Relaxed crystal structures

TiNb3C4 (Pm-3m), relaxed in r2SCAN:
{"group": "Pm-3m", "cell": {"a": 4.448}, "sites": [["Ti", "1a", 0, 0, 0], ["Nb", "3c", 0, 0.5, 0.5], ["C", "1b", 0.5, 0.5, 0.5], ["C", "3d", 0.5, 0, 0]]}
